Relaxed structures: amorphous SiO2/HfO2 with an oxide layer of 50% Ac and 50% Sm

Each slab has the added oxide between SiO2 below and HfO2 above. Learned potentials melted, quenched and relaxed it. DFT then relaxed only its middle, for up to 12 steps.

A slab (Ac4Hf24O108Si24Sm4), relaxed in r2SCAN:
164
Lattice="10.5 0 0 0 10.5 0 0 0 30" pbc="T T F"
O 3.771 7.743 5.388
O 9.585 5.311 5.492
O 9.465 2.635 5.614
O 9.933 0.17 5.666
O 1.26 6.575 5.665
O 5.697 9.625 5.669
O 1.648 9.165 5.766
O 7.476 1.032 6.029
O 9.752 8.157 6.045
Si 2.315 7.725 6.084
Si 10.224 6.617 6.23
O 6.062 6.858 6.159
Si 5.131 8.196 6.175
Si 9.016 1.282 6.382
O 4.958 1.707 6.365
Si 9.757 3.975 6.42
Si 0.182 9.459 6.382
Si 6.038 0.501 6.492
O 5.662 4.224 6.734
O 0.708 3.971 7.137
Si 4.71 3.021 7.303
O 3.136 3.356 7.331
Si 5.891 5.716 7.333
O 8.655 4.036 7.608
O 2.402 7.455 7.694
O 4.741 8.423 7.746
O 9.818 6.382 7.801
O 9.345 1.273 8.003
O 0.458 9.829 7.958
O 6.136 0.165 8.051
Si 1.774 3.389 8.202
O 4.539 5.926 8.225
O 7.151 5.95 8.322
Si 8.667 5.42 8.442
Si 3.788 7.325 8.501
O 1.317 1.88 8.633
Si 0.189 0.711 8.792
O 5.104 2.772 8.848
Si 5.738 0.225 9.64
O 2.027 4.182 9.58
O 9.029 5.022 9.938
O 4.157 10.296 9.928
O 3.654 7.669 10.054
O 0.027 0.211 10.315
Si 5.493 3.07 10.389
O 6.63 9.598 10.43
O 6.049 1.533 10.618
O 6.618 4.189 10.759
Si 3.586 9.07 10.847
O 4.111 3.451 11.138
Si 2.551 3.999 11.124
Si 8.187 4.543 11.245
O 9.962 8.196 11.195
O 2.042 9.263 11.335
Si 0.4 9.558 11.398
O 1.649 2.839 11.873
O 2.394 5.384 11.895
O 8.713 3.26 11.99
Si 6.404 9.314 12.012
O 8.442 5.93 12.127
O 4.703 8.942 12.101
Si 8.968 7.45 12.307
O 7.548 8.261 12.452
O 0.018 10.124 12.861
O 6.403 0.007 13.079
Si 1.673 2.336 13.419
O 9.945 7.502 13.646
O 2.475 0.965 13.655
Sm 1.556 6.165 13.73
Ac 8.067 1.924 13.776
Sm 4.326 10.427 14.091
O 0.252 2.365 14.212
O 2.631 3.548 14.178
O 5.021 2.085 14.398
O 2.767 7.72 14.608
O 7.458 3.967 14.716
Hf 10.249 9.393 14.698
Si 3.98 3.115 15.031
O 8.525 10.053 15.109
O 4.612 4.487 15.717
O 0.717 5.492 15.783
O 6.359 7.105 15.827
Hf 6.991 5.228 16.02
O 0.806 10.312 16.18
O 9.963 7.988 16.306
O 4.804 9.722 16.299
O 3.322 2.437 16.419
Sm 4.027 7.396 16.389
Ac 0.456 2.679 16.653
Si 10.225 6.387 16.653
O 8.856 5.539 16.909
Ac 7.291 9.025 16.984
O 8.895 1.838 17.18
O 6.1 4.784 17.742
Sm 3.569 0.463 17.759
Hf 4.108 3.977 17.781
O 2.456 8.422 17.769
O 3.217 5.798 17.941
Hf 0.568 9.225 17.886
O 0.315 6.706 18.174
O 4.964 2.121 18.558
O 1.396 0.518 18.673
O 2.416 3.235 18.696
O 5.254 7.594 18.729
O 8.033 7.098 18.862
O 9.25 9.575 18.868
O 10.199 3.628 19.115
Hf 2.221 6.902 19.345
Ac 8.489 1.838 19.459
Hf 9.563 5.604 19.5
Hf 6.317 5.841 19.473
O 4.778 4.507 19.894
O 7.848 4.674 19.94
O 1.134 8.743 19.907
O 6.745 9.668 19.899
O 3.658 10.106 20.008
O 1.203 5.347 20.221
Hf 1.329 3.343 20.311
Hf 8.347 8.445 20.347
Hf 5.04 8.668 20.42
Hf 4.871 2.628 20.485
Hf 1.709 10.492 20.591
O 0.161 1.583 20.862
O 9.752 7.025 20.899
O 3.437 7.29 20.863
O 2.978 1.944 20.966
O 6.59 1.925 20.978
O 6.618 7.258 21.003
O 1.451 3.267 22.592
O 4.957 3.266 22.586
O 8.455 3.267 22.589
O 1.456 8.517 22.602
O 4.958 8.518 22.602
O 8.459 8.521 22.603
O 1.455 0.74 22.789
O 4.956 0.738 22.788
O 8.456 0.739 22.796
O 1.457 5.991 22.79
O 4.957 5.992 22.785
O 8.456 5.994 22.791
Hf 3.206 1.856 23.072
Hf 6.705 1.854 23.074
Hf 10.205 1.857 23.078
Hf 3.207 7.109 23.083
Hf 6.706 7.109 23.082
Hf 10.207 7.11 23.084
Hf 1.455 4.52 24.176
Hf 4.956 4.519 24.171
Hf 8.454 4.518 24.174
Hf 1.456 9.774 24.185
Hf 4.955 9.773 24.186
Hf 8.456 9.771 24.189
O 3.207 3.227 24.541
O 6.704 3.225 24.543
O 10.202 3.227 24.549
O 3.205 0.423 24.607
O 6.702 0.42 24.61
O 10.207 0.422 24.61
O 3.207 5.667 24.604
O 6.703 5.666 24.603
O 10.205 5.667 24.604
O 3.206 8.479 24.556
O 6.707 8.477 24.558
O 10.209 8.479 24.559

A slab (Ac4Hf24O108Si24Sm4), relaxed in r2SCAN:
164
Lattice="10.5 0 0 0 10.5 0 0 0 30" pbc="T T F"
O 0.125 0.099 5.461
O 0.422 7.996 5.519
O 2.744 9.601 5.668
O 8.546 9.056 5.765
O 8.246 1.367 5.885
Si 1.164 9.407 5.927
O 8.871 6.288 6.028
O 7.656 3.997 6.07
Si 9.131 0.048 6.168
Si 9.46 7.758 6.248
O 4.395 0.877 6.618
O 6.388 6.367 6.605
O 4.925 8.612 6.683
Si 7.702 5.45 6.804
Si 7.792 2.586 6.875
Si 3.871 9.848 6.853
O 3.899 6.18 7.325
O 3.931 3.467 7.429
Si 5.206 7.167 7.366
O 6.352 2.299 7.529
O 1.158 9.436 7.538
Si 4.771 2.083 7.661
O 9.299 10.493 7.797
O 9.624 7.905 7.884
O 8.867 2.793 8.086
Si 3.706 4.853 8.261
Si 10.282 9.322 8.345
O 7.91 5.144 8.41
O 3.472 9.816 8.44
O 5.641 7.363 8.931
O 10.314 4.476 8.97
O 2.251 5.004 8.96
O 4.45 1.598 9.174
Si 8.786 3.986 9.197
O 4.778 4.376 9.499
Si 0.992 4.849 9.916
O 10.123 9.509 9.948
O 7.463 9.07 9.955
Si 3.375 9.555 10.042
Si 4.804 2.865 10.204
Si 6.108 8.19 10.247
O 2.31 8.34 10.322
O 0.721 6.27 10.615
O 4.835 9.153 10.577
O 8.428 3.949 10.721
Si 8.697 9.791 10.717
O 8.371 0.869 10.936
O 6.227 2.555 10.888
O 2.816 0.245 11.021
O 1.268 3.725 11.055
O 3.793 3.011 11.431
Si 1.759 7.239 11.357
O 6.393 7.304 11.546
Si 7.082 1.453 11.776
O 3.022 6.432 11.958
Si 2.375 3.273 12.105
O 8.956 9.096 12.204
O 6.232 0.234 12.294
Ac 7.005 5.06 12.334
Si 2.267 0.358 12.558
O 0.841 7.747 12.618
O 0.737 10.326 12.614
O 1.996 1.942 12.914
Si 10.387 9.026 13.004
O 7.528 2.374 13.082
O 2.518 4.302 13.357
Si 3.414 5.721 13.388
O 4.949 5.409 13.499
O 3.257 10.174 13.632
Ac 6.25 8.883 13.722
O 7.628 6.541 14.144
O 2.82 6.581 14.601
O 10.163 8.831 14.57
Si 7.733 1.905 14.662
O 7.335 0.393 15.013
O 0.27 4.482 14.957
O 9.312 2.081 15.058
Sm 0.572 6.684 15.164
Hf 1.688 3.122 15.334
O 1.688 1.13 15.428
O 7.048 3.072 15.591
Hf 3.224 10.287 15.7
Si 7.689 6.8 15.754
O 4.545 8.705 15.769
O 7.574 8.412 15.892
O 3.381 3.729 16.023
Ac 9.946 0.116 16.277
O 9.107 6.213 16.299
Sm 9.101 3.947 16.491
O 4.621 0.863 16.584
O 6.468 6.044 16.564
Sm 3.953 6.612 16.661
O 1.757 9.367 16.805
Sm 5.234 3.014 17.021
O 1.609 6.201 17.043
O 0.597 2.847 17.135
Ac 6.342 9.652 17.563
O 8.175 0.773 18.161
O 4.763 4.914 18.237
O 5.287 7.601 18.404
O 7.785 4.328 18.468
O 2.759 0.82 18.646
O 7.882 7.598 18.59
O 2.866 7.738 18.677
Hf 6.546 6.034 18.764
Hf 1.707 9.483 18.827
Hf 1.385 2.374 18.944
O 2.225 4.243 18.929
O 0.227 0.4 18.975
Hf 1.42 6.188 18.992
O 0.323 8.082 19.29
O 4.933 2.537 19.468
O 10.144 5.657 19.695
O 10.2 2.711 19.914
O 5.162 9.738 19.918
Hf 8.937 0.877 19.961
Hf 3.947 4.336 20.068
Hf 9.051 7.636 20.117
Hf 4.063 0.879 20.208
Hf 8.818 4.175 20.191
Hf 4.236 7.838 20.169
O 5.23 6.003 20.422
O 2.681 6.092 20.639
O 2.693 9.519 20.639
O 8.309 9.522 20.579
O 7.798 2.444 20.681
O 2.642 2.473 20.69
O 7.814 5.989 20.652
O 3.858 0.764 22.289
O 9.111 0.765 22.3
O 3.859 4.271 22.294
O 9.11 4.267 22.302
O 3.858 7.763 22.291
O 9.111 7.762 22.3
O 1.332 0.763 22.487
O 6.583 0.765 22.49
O 1.329 4.267 22.481
O 6.584 4.266 22.491
O 1.328 7.761 22.487
O 6.582 7.765 22.493
Hf 2.448 2.516 22.768
Hf 7.701 2.515 22.781
Hf 2.449 6.015 22.773
Hf 7.701 6.017 22.785
Hf 2.446 9.513 22.77
Hf 7.699 9.515 22.783
Hf 5.109 0.763 23.875
Hf 10.366 0.763 23.881
Hf 5.112 4.265 23.878
Hf 10.367 4.264 23.882
Hf 5.108 7.764 23.879
Hf 10.364 7.762 23.885
O 3.816 2.516 24.243
O 3.815 9.516 24.244
O 1.013 2.517 24.298
O 6.257 2.515 24.302
O 9.07 2.515 24.255
O 1.013 6.01 24.305
O 3.814 6.023 24.252
O 6.256 6.013 24.306
O 9.068 6.02 24.261
O 1.014 9.511 24.304
O 6.257 9.515 24.306
O 9.072 9.516 24.254

A slab (Ac4Hf24O108Si24Sm4), relaxed in r2SCAN:
164
Lattice="10.5 0 0 0 10.5 0 0 0 29" pbc="T T F"
O 7.008 1.477 5.015
O 7.602 4.289 5.048
O 7.91 9.407 5.101
O 3.692 1.853 5.215
O 3.615 4.779 5.316
O 8.846 6.849 5.274
O 2.352 7.379 5.391
O 5.194 10.15 5.419
O 0.074 8.82 5.624
O 2.514 9.981 5.717
Si 6.789 10.482 5.66
Si 7.038 2.917 5.785
Si 9.007 8.393 5.826
Si 7.943 5.652 5.92
Si 3.836 0.393 5.969
Si 3.943 3.288 5.97
Si 2.973 6.073 6.138
Si 1.629 8.667 6.112
O 6.534 6.389 6.233
O 5.534 3.272 6.326
O 1.665 5.462 6.889
O 8.116 2.613 6.951
O 4.109 6.675 7.144
O 2.869 3.189 7.199
O 8.678 5.124 7.285
O 6.96 10.434 7.28
O 8.649 8.45 7.425
O 0.127 3.354 7.503
O 3.984 0.674 7.575
Si 5.672 6.67 7.564
Si 1.584 4.051 7.668
O 1.655 8.47 7.738
Si 9.042 3.619 7.799
Si 7.398 9.168 8.2
O 6.181 8.06 8.26
O 5.913 5.393 8.532
Si 3.61 0.587 9.156
O 1.967 4.262 9.259
Si 1.594 8.754 9.311
O 8.891 3.339 9.386
O 2.314 10.21 9.461
O 7.711 9.441 9.726
O 3.352 2.087 9.796
O 2.358 7.484 9.888
O 4.832 0.07 10.12
Si 5.972 5.751 10.147
O 0.176 8.878 10.07
Si 2.146 3.092 10.367
O 0.693 2.421 10.487
O 4.649 6.562 10.484
O 7.189 6.843 10.521
Si 9.866 3.359 10.726
Si 7.388 8.421 10.933
O 6.288 4.484 11.056
O 10.17 4.859 11.143
Si 3.324 7.215 11.154
O 9.511 0.308 11.341
Sm 5.26 2.495 11.546
Si 10.095 9.319 11.527
O 7.043 1.35 11.556
Si 4.81 9.83 11.633
O 3.649 8.738 11.678
O 2.798 3.416 11.818
O 8.724 8.347 11.842
O 6.186 8.969 11.825
O 9.086 2.77 12.052
Si 8.483 1.222 12.245
O 2.718 6.334 12.285
Ac 8.39 5.491 12.54
O 4.64 0.499 12.709
O 0.409 9.021 12.85
Si 2.928 3.409 13.495
O 4.595 3.521 13.608
O 8.498 0.637 13.729
O 2.565 2.012 14.213
O 9.498 6.801 14.207
Ac 1.529 7.101 14.16
O 2.113 4.539 14.286
Sm 9.047 9.135 14.543
O 7.394 4.677 14.596
O 3.408 8.396 14.839
Sm 4.436 0.79 15.009
O 6.405 2.031 15.31
Hf 5.737 3.902 15.411
O 0.339 9.334 15.853
O 7.658 8.03 16.138
O 10.452 1.517 16.293
O 5.045 5.866 16.287
O 5.373 9.584 16.286
Ac 1.603 3.326 16.387
Ac 8.827 5.905 16.354
Hf 4.351 7.814 16.371
O 4.167 2.649 16.457
O 0.961 5.872 16.518
Sm 8.181 2.133 16.845
O 8.697 10.335 16.903
Si 10.384 10.491 16.88
O 6.761 4.053 17.232
O 9.668 3.845 17.527
Hf 6.948 9.257 17.501
O 2.949 7.65 17.808
O 3.356 0.563 18.072
O 6.465 0.801 18.09
O 5.599 7.713 18.175
Hf 5.843 5.594 18.272
O 10.077 7.62 18.28
O 0.531 0.039 18.361
Hf 4.642 2.031 18.407
Hf 1.268 6.522 18.364
O 4.396 4.156 18.488
O 1.459 4.398 18.768
O 7.749 6.073 18.851
O 8.496 2.228 19.307
O 7.967 9.26 19.422
Hf 9.966 3.762 19.486
Hf 2.001 0.619 19.565
Hf 8.838 7.404 19.741
O 3.116 2.383 19.779
Hf 3.958 8.038 19.75
Hf 7.332 0.799 19.94
Hf 3.178 4.443 19.984
O 2.567 6.362 19.975
O 10.283 5.821 20.122
O 5.814 2.125 20.183
O 0.516 2.264 20.21
O 5.118 5.934 20.161
O 2.421 9.287 20.155
O 5.37 9.384 20.253
O 4.11 0.606 21.811
O 9.359 0.589 21.81
O 4.11 4.1 21.804
O 9.359 4.09 21.805
O 4.109 7.608 21.807
O 9.359 7.593 21.808
O 1.389 0.599 22.006
O 6.639 0.597 22.003
O 1.389 4.097 22.006
O 6.638 4.097 22
O 1.387 7.602 22.007
O 6.638 7.6 22.002
Hf 0.275 2.346 22.292
Hf 5.523 2.348 22.289
Hf 0.277 5.846 22.291
Hf 5.527 5.849 22.286
Hf 0.273 9.349 22.295
Hf 5.522 9.349 22.293
Hf 2.859 0.602 23.397
Hf 8.108 0.592 23.395
Hf 2.864 4.099 23.392
Hf 8.111 4.092 23.39
Hf 2.861 7.603 23.394
Hf 8.11 7.593 23.393
O 6.962 2.345 23.817
O 9.404 2.341 23.763
O 1.714 2.351 23.822
O 4.157 2.355 23.766
O 6.966 5.846 23.814
O 9.409 5.837 23.763
O 1.719 5.851 23.817
O 4.16 5.852 23.758
O 6.961 9.345 23.821
O 9.404 9.337 23.769
O 1.712 9.354 23.823
O 4.155 9.353 23.768

A slab (Ac4Hf24O108Si24Sm4), relaxed in r2SCAN:
164
Lattice="10.5 0 0 0 10.5 0 0 0 30" pbc="T T F"
O 0.666 5.363 5.377
O 9.705 2.914 5.459
O 2.442 7.147 5.746
O 4.953 0.424 5.817
O 10.183 0.298 5.886
O 7.594 1.298 5.897
O 0.193 8.203 5.983
O 2.316 9.972 5.983
Si 9.18 1.547 6.235
Si 10.303 4.247 6.192
O 4.221 5.457 6.225
Si 0.956 6.766 6.2
O 5.508 2.968 6.353
O 4.506 8.368 6.445
Si 0.749 9.684 6.449
Si 6.073 1.426 6.499
O 6.653 5.391 6.49
Si 3.874 9.891 6.52
O 9.153 5.271 6.651
Si 3.725 6.947 6.682
Si 5.353 4.503 6.87
O 0.578 3.699 7.514
Si 7.882 5.614 7.496
O 9.308 1.839 7.834
O 0.909 6.389 7.799
O 6.154 0.969 8.065
O 7.91 7.113 8.146
O 0.769 9.697 8.082
O 3.804 10.355 8.084
O 3.369 6.848 8.279
O 5.13 4.514 8.491
Si 10.492 2.656 8.609
O 7.689 4.542 8.717
Si 4.909 0.551 9.034
O 1.204 1.643 8.987
Si 2.011 6.292 8.985
O 4.184 2.098 9.349
Si 0.935 0.078 9.467
O 2.73 4.612 9.54
Si 4.145 3.722 9.562
Si 7.688 7.38 9.743
O 9.822 3.048 9.996
O 7.091 8.839 10.049
Si 6.681 4.724 10.087
O 6.497 6.354 10.225
O 10.03 10.333 10.282
O 1.913 6.956 10.4
O 2.151 10.152 10.394
O 9.055 7.147 10.544
O 5.311 10.469 10.457
O 5.277 4.06 10.732
Si 9.381 3.991 11.201
O 7.776 4.254 11.168
O 10.418 5.202 11.242
Ac 3.551 8.604 11.239
Si 6.663 9.842 11.259
O 7.813 0.435 11.539
Si 9.351 10.331 11.765
Si 9.569 7.314 12.102
Sm 1.798 5.511 12.435
O 8.923 8.824 12.376
O 5.94 9.233 12.554
O 9.467 3.428 12.736
O 0.556 7.477 12.683
O 10.261 0.499 12.864
O 3.507 6.948 12.994
O 8.717 6.209 13.091
Si 9.339 4.737 13.706
O 3.208 9.383 13.802
O 3.072 4.403 13.963
O 0.319 5.045 14.251
Si 3.356 7.816 14.36
Ac 0.799 9.85 14.62
O 8.25 4.354 14.821
Ac 6.701 6.286 14.878
Ac 5.474 10.129 14.912
O 2.033 7.508 15.229
O 4.741 7.755 15.193
O 6.728 1.67 15.444
Si 3.665 4.122 15.383
O 3.726 2.484 15.737
O 5.232 4.481 15.714
O 0.08 1.368 15.762
O 7.263 8.748 15.964
Sm 8.743 2.557 16.159
Sm 0.679 6.029 16.214
O 8.874 6.727 16.233
O 2.72 4.686 16.64
O 9.946 9.053 16.715
O 2.584 0.081 16.815
Hf 5.564 2.522 16.769
Si 8.549 8.204 16.771
Sm 1.689 2.2 16.888
O 10.19 4.05 17.195
O 5.315 0.642 17.577
O 7.143 3.449 17.608
O 8.376 0.434 18.236
O 8.213 8.3 18.411
O 1.314 6.057 18.534
O 4.665 3.397 18.55
O 4.932 5.99 18.586
O 1.456 8.837 18.637
O 4.876 8.807 18.601
Hf 3.191 9.956 18.564
Hf 10.062 9.917 18.651
O 1.624 3.511 18.766
Hf 3.155 4.914 18.833
Hf 6.64 10.093 18.828
O 0.641 1.032 18.923
O 8.383 5.542 18.959
Hf 6.512 4.763 19.053
Hf 10.251 4.753 19.1
O 3.19 1.11 19.736
O 6.182 0.854 20.179
Hf 1.425 7.513 20.171
Hf 4.885 7.482 20.17
Hf 1.478 2.266 20.284
Hf 4.874 2.252 20.286
O 3.109 6.329 20.305
Hf 8.329 7.265 20.255
O 6.559 6.309 20.502
O 10.204 6.389 20.457
O 6.701 8.798 20.543
O 9.996 8.968 20.468
O 10.308 3.477 20.61
O 6.37 3.632 20.627
O 3.144 8.849 20.618
O 3.144 3.6 20.687
O 1.361 2.436 22.32
O 4.864 2.434 22.316
O 8.363 2.438 22.315
O 1.37 7.687 22.302
O 4.864 7.685 22.313
O 8.363 7.687 22.306
O 1.369 4.962 22.505
O 4.867 4.961 22.505
O 8.367 4.965 22.503
O 1.367 10.216 22.499
O 4.868 10.213 22.512
O 8.365 10.215 22.506
Hf 3.117 3.846 22.799
Hf 6.617 3.848 22.794
Hf 10.116 3.85 22.8
Hf 3.116 9.099 22.791
Hf 6.617 9.099 22.796
Hf 10.117 9.102 22.785
Hf 1.366 1.181 23.9
Hf 4.867 1.185 23.901
Hf 8.367 1.186 23.899
Hf 1.369 6.438 23.888
Hf 4.868 6.432 23.896
Hf 8.368 6.437 23.891
O 3.113 0.036 24.319
O 6.619 0.036 24.327
O 10.119 0.038 24.316
O 3.116 2.478 24.275
O 6.614 2.479 24.27
O 10.11 2.482 24.277
O 3.119 5.288 24.321
O 6.618 5.286 24.319
O 10.118 5.293 24.319
O 3.111 7.73 24.266
O 6.62 7.727 24.268
O 10.118 7.733 24.256

A slab (Ac4Hf24O108Si24Sm4), relaxed in r2SCAN:
164
Lattice="10.5 0 0 0 10.5 0 0 0 30" pbc="T T F"
O 9.567 7.525 5.432
O 6.724 8.22 5.411
O 1.742 6.793 5.888
O 4.538 7.1 5.932
Si 8.147 7.855 6.2
Si 5.357 8.448 6.349
Si 0.199 6.823 6.41
O 7.968 3.675 6.581
O 10.166 5.298 6.66
Si 3.17 6.574 6.66
O 4.016 9.436 6.691
O 6.979 1.038 6.873
O 5.403 3.307 6.861
O 3.407 5.007 6.912
O 7.877 6.436 7.045
O 8.493 9.266 6.982
Si 6.842 2.643 7.209
Si 8.683 5.002 7.266
O 6.141 8.973 7.706
Si 7.304 10.127 7.694
Si 4.506 4.257 7.827
O 0.11 7.643 7.812
O 3.148 7.397 8.065
Si 3.329 9.028 8.14
O 1.824 9.548 8.389
O 5.345 5.358 8.741
O 6.963 2.756 8.819
O 3.683 3.305 8.839
O 8.854 4.557 8.84
Si 0.592 8.653 8.976
O 7.638 0.006 9.22
O 9.391 1.949 9.466
O 1.243 2.807 9.513
O 4.172 9.455 9.456
O 10.077 9.801 9.46
Si 8.319 3.194 9.601
O 1.849 5.267 9.764
Si 2.502 3.735 9.907
Si 5.846 5.905 10.184
O 7.415 6.222 10.204
O 1.101 7.785 10.236
Si 8.691 9.901 10.301
Si 0.308 1.848 10.386
O 5.14 7.288 10.71
Si 1.077 6.223 10.822
O 8.572 8.39 10.901
Si 4.557 8.843 10.874
O 1.116 0.626 11.022
O 9.947 6.045 10.957
O 7.797 3.501 11.119
Si 8.532 6.787 11.22
O 2.983 3.567 11.399
O 5.545 4.816 11.373
O 5.609 9.909 11.529
O 8.743 0.337 11.623
O 5.709 2.056 11.78
O 10.248 2.524 11.857
O 3.354 8.612 11.869
Si 6.403 3.525 11.985
O 1.753 6.342 12.257
Si 5.268 0.675 12.497
Ac 1.088 9.035 12.562
Si 9.435 1.349 12.715
O 8.104 6.607 12.776
O 3.789 0.74 13.117
Ac 4.013 6.626 13.24
Ac 2.102 2.511 13.267
O 0.053 0.57 13.612
O 6.499 3.761 13.569
O 8.473 1.961 13.814
O 6.239 0.466 13.879
O 8.009 8.927 13.982
Si 8.532 7.369 14.182
O 5.314 8.53 14.18
O 3.575 4.233 14.282
O 10.12 7.455 14.342
O 2.405 8.393 14.498
Si 6.583 9.415 14.55
Hf 6.83 2.364 15.015
O 7.685 6.737 15.428
O 1.907 1.38 15.487
Ac 3.716 10.293 15.587
Si 3.443 4.831 15.748
Sm 10.259 0.954 15.889
O 1.921 5.404 15.891
O 4.664 5.899 15.946
Sm 1.156 7.592 16.096
O 6.626 9.707 16.129
O 5.19 1.874 16.16
O 8.163 1.85 16.386
O 6.749 3.929 16.525
O 10.398 9.399 16.745
Hf 6.546 5.994 16.909
O 10.293 3.296 17.002
O 3.334 3.788 17.035
O 2.865 8.738 17.325
Hf 1.388 4.239 17.675
Hf 5.125 3.051 17.804
Hf 8.415 3.32 17.778
O 8.362 5.382 18.013
Sm 7.322 9.431 18.195
O 1.264 6.087 18.396
O 6.353 7.336 18.396
O 5.439 4.938 18.49
O 9.034 0.626 18.591
O 2.069 0.417 18.733
O 5.288 10.199 18.836
O 6.706 2.3 18.929
Sm 0.139 9.521 18.945
Hf 3.401 9.312 19.104
O 8.986 7.964 19.327
O 4.109 2.377 19.442
O 1.562 3.324 19.385
O 9.091 3.407 19.689
Hf 8.996 6.083 19.869
O 4.03 7.591 19.852
Hf 5.428 6.202 20.023
O 1.724 8.445 20.046
Hf 5.516 1.137 20.236
Hf 2.187 1.683 20.213
Hf 8.968 1.571 20.32
Hf 2.088 6.523 20.26
O 7.338 0.341 20.748
O 0.277 0.707 20.709
O 7.265 5.637 20.742
O 3.719 0.236 20.813
O 3.715 5.316 20.762
O 0.265 5.684 20.779
O 2.021 1.511 22.413
O 5.532 1.512 22.41
O 9.025 1.518 22.41
O 2.029 6.76 22.405
O 5.524 6.763 22.408
O 9.024 6.765 22.405
O 2.026 4.231 22.601
O 5.525 4.233 22.598
O 9.025 4.238 22.605
O 2.023 9.483 22.602
O 5.525 9.485 22.607
O 9.024 9.488 22.601
Hf 0.274 0.103 22.894
Hf 3.774 0.097 22.893
Hf 7.275 0.103 22.895
Hf 0.277 5.349 22.888
Hf 3.775 5.349 22.888
Hf 7.274 5.351 22.888
Hf 2.024 2.764 23.996
Hf 5.526 2.765 23.992
Hf 9.025 2.765 23.997
Hf 2.024 8.011 23.991
Hf 5.524 8.012 23.994
Hf 9.024 8.015 23.99
O 0.272 1.469 24.371
O 3.777 1.468 24.363
O 7.279 1.47 24.37
O 0.276 3.913 24.42
O 3.776 3.91 24.418
O 7.272 3.913 24.417
O 0.277 6.719 24.359
O 3.775 6.716 24.363
O 7.274 6.72 24.362
O 0.273 9.16 24.418
O 3.771 9.159 24.422
O 7.275 9.161 24.42

A slab (Ac4Hf24O108Si24Sm4), relaxed in r2SCAN:
164
Lattice="10.5 0 0 0 10.5 0 0 0 30" pbc="T T F"
O 8.241 4.316 5.337
O 5.349 4.508 5.469
O 0.232 5.026 5.456
O 10.277 2.437 5.858
O 2.716 5.594 5.87
O 0.695 7.567 5.926
Si 9.689 3.949 6.042
O 0.072 10.287 6.105
Si 6.854 4.629 6.151
O 8.18 1.117 6.298
Si 1.188 6.043 6.273
O 2.595 9.152 6.285
Si 3.985 4.705 6.395
O 5.634 1.477 6.518
O 3.477 3.138 6.633
Si 0.996 9.025 6.593
Si 9.772 1.103 6.656
O 6.851 6.189 6.661
O 5.046 8.304 7.098
Si 7.044 1.832 7.213
Si 4.295 1.884 7.33
O 6.988 3.467 7.303
Si 3.743 9.258 7.434
O 3.729 0.395 7.648
O 4.532 5.652 7.645
Si 5.669 6.847 7.6
O 9.613 4.097 7.669
O 0.929 5.877 7.884
O 0.747 9.041 8.203
O 9.845 1.242 8.308
O 7.288 1.22 8.709
O 4.702 2.615 8.715
Si 10.188 5.199 8.708
O 3.22 8.6 8.827
O 8.946 6.193 8.992
O 6.398 7.083 9.025
Si 8.757 1.518 9.506
Si 1.74 8.921 9.475
Si 7.813 7.02 9.836
O 2.788 3.732 10.006
O 8.743 2.953 10.139
O 0.351 4.683 10.09
Si 4.199 2.974 10.176
O 8.043 8.526 10.225
O 1.927 10.293 10.336
O 1.187 7.714 10.361
O 8.885 0.417 10.717
O 3.943 1.567 10.911
O 5.303 3.864 10.947
Si 1.688 4.364 10.967
Sm 6.494 9.879 11.013
O 7.478 6.165 11.239
Si 2.988 0.352 11.441
O 2.257 5.717 11.648
Si 1.203 6.998 11.815
O 4.132 9.803 11.837
O 1.135 3.338 12.093
Ac 8.984 4.175 12.154
O 10.315 6.367 12.311
Si 8.95 0.345 12.409
O 6.19 8.22 12.49
Si 5.352 4.179 12.554
Si 6.775 6.746 12.626
O 7.348 0.611 12.686
O 2.126 0.94 12.698
O 9.97 1.585 12.84
O 5.365 5.835 12.816
O 1.734 8.002 12.942
O 9.437 9.468 13.016
Si 1.024 2.051 13.147
O 6.715 3.673 13.245
O 4.09 3.497 13.252
Sm 3.975 8.101 13.502
O 7.751 6.475 13.87
Ac 10.146 7.722 14.449
Ac 5.169 1.261 14.546
O 9.266 4.021 14.525
O 1.23 2.593 14.624
O 4.142 9.71 14.953
Sm 3.279 4.668 15.061
O 3.237 6.938 15.191
Sm 7.256 4.707 15.382
O 1.254 5.072 15.931
O 0.492 9.501 15.86
O 3.957 2.618 16.007
Hf 10.452 3.541 16.028
O 7.894 0.148 16.284
O 6.782 2.574 16.281
O 5.21 4.94 16.287
Ac 2.752 8.738 16.846
O 9.998 1.834 16.995
O 8.791 4.662 17.044
Hf 9.785 10.344 17.124
Si 7.123 1.234 17.182
Hf 4.978 3.388 17.536
O 0.501 7.258 17.484
O 5.574 0.897 17.607
Hf 1.574 5.554 17.959
O 0.543 3.805 18.083
O 3.178 4.012 18.332
O 3.125 6.821 18.395
O 8.939 9.146 18.452
O 7.931 1.485 18.596
Si 8.302 4.855 18.597
O 6.781 4.245 18.712
O 3.188 10.339 18.717
O 0.4 0.271 18.853
Hf 10.28 2.243 19.12
O 8.556 6.33 19.091
Hf 10.057 7.623 19.334
Hf 5.022 0.279 19.544
O 5.091 2.674 19.518
O 6.354 9.369 19.5
O 8.961 3.824 19.722
O 0.952 6.016 19.818
O 1.292 8.543 20.127
O 1.468 2.138 20.156
Hf 3.209 3.232 20.245
Hf 8.007 10.105 20.231
Hf 7.199 2.787 20.332
Hf 1.99 10.44 20.297
Hf 2.765 7.026 20.373
O 6.492 1.051 20.784
O 9.045 1.495 20.772
O 3.655 5.093 20.835
O 3.779 8.695 20.802
O 3.674 1.239 20.874
O 9.11 8.573 20.885
O 2.54 3.247 22.458
O 7.79 3.241 22.458
O 2.539 6.742 22.458
O 7.789 6.744 22.458
O 2.538 10.241 22.456
O 7.788 10.243 22.459
O 5.068 3.242 22.656
O 10.32 3.242 22.654
O 5.068 6.744 22.653
O 10.318 6.738 22.655
O 5.069 10.243 22.655
O 10.316 10.241 22.654
Hf 3.956 1.492 22.939
Hf 9.205 1.492 22.94
Hf 3.954 4.993 22.941
Hf 9.204 4.99 22.941
Hf 3.954 8.493 22.94
Hf 9.204 8.489 22.94
Hf 1.292 3.241 24.044
Hf 6.542 3.242 24.045
Hf 1.292 6.739 24.044
Hf 6.54 6.742 24.043
Hf 1.291 10.24 24.041
Hf 6.542 10.242 24.045
O 2.588 1.493 24.409
O 7.839 1.495 24.416
O 2.588 4.995 24.416
O 7.836 4.993 24.413
O 2.589 8.492 24.415
O 7.84 8.492 24.416
O 0.147 1.492 24.467
O 5.396 1.492 24.47
O 0.145 4.99 24.471
O 5.395 4.994 24.468
O 0.147 8.49 24.465
O 5.397 8.494 24.467
